Relaxed crystal structures

Y6Pt2Al (Immm), relaxed in r2SCAN:
{"group": "Immm", "cell": {"a": 9.419, "b": 9.682, "c": 10.41}, "sites": [["Y", "8l", 0, 0.3045, 0.2356], ["Y", "8m", 0.1967, 0, 0.1683], ["Y", "8n", 0.2887, 0.3203, 0], ["Pt", "4g", 0, 0.1656, 0], ["Pt", "4i", 0, 0, 0.3647], ["Al", "2b", 0, 0.5, 0.5], ["Al", "2d", 0.5, 0, 0.5]]}

YZr2Sn (Cmcm), relaxed in r2SCAN:
{"group": "Cmcm", "cell": {"a": 6.327, "b": 11.784, "c": 5.223}, "sites": [["Y", "4c", 0, 0.8196, 0.25], ["Zr", "8g", 0.2561, 0.07, 0.25], ["Sn", "4c", 0, 0.3376, 0.25]]}
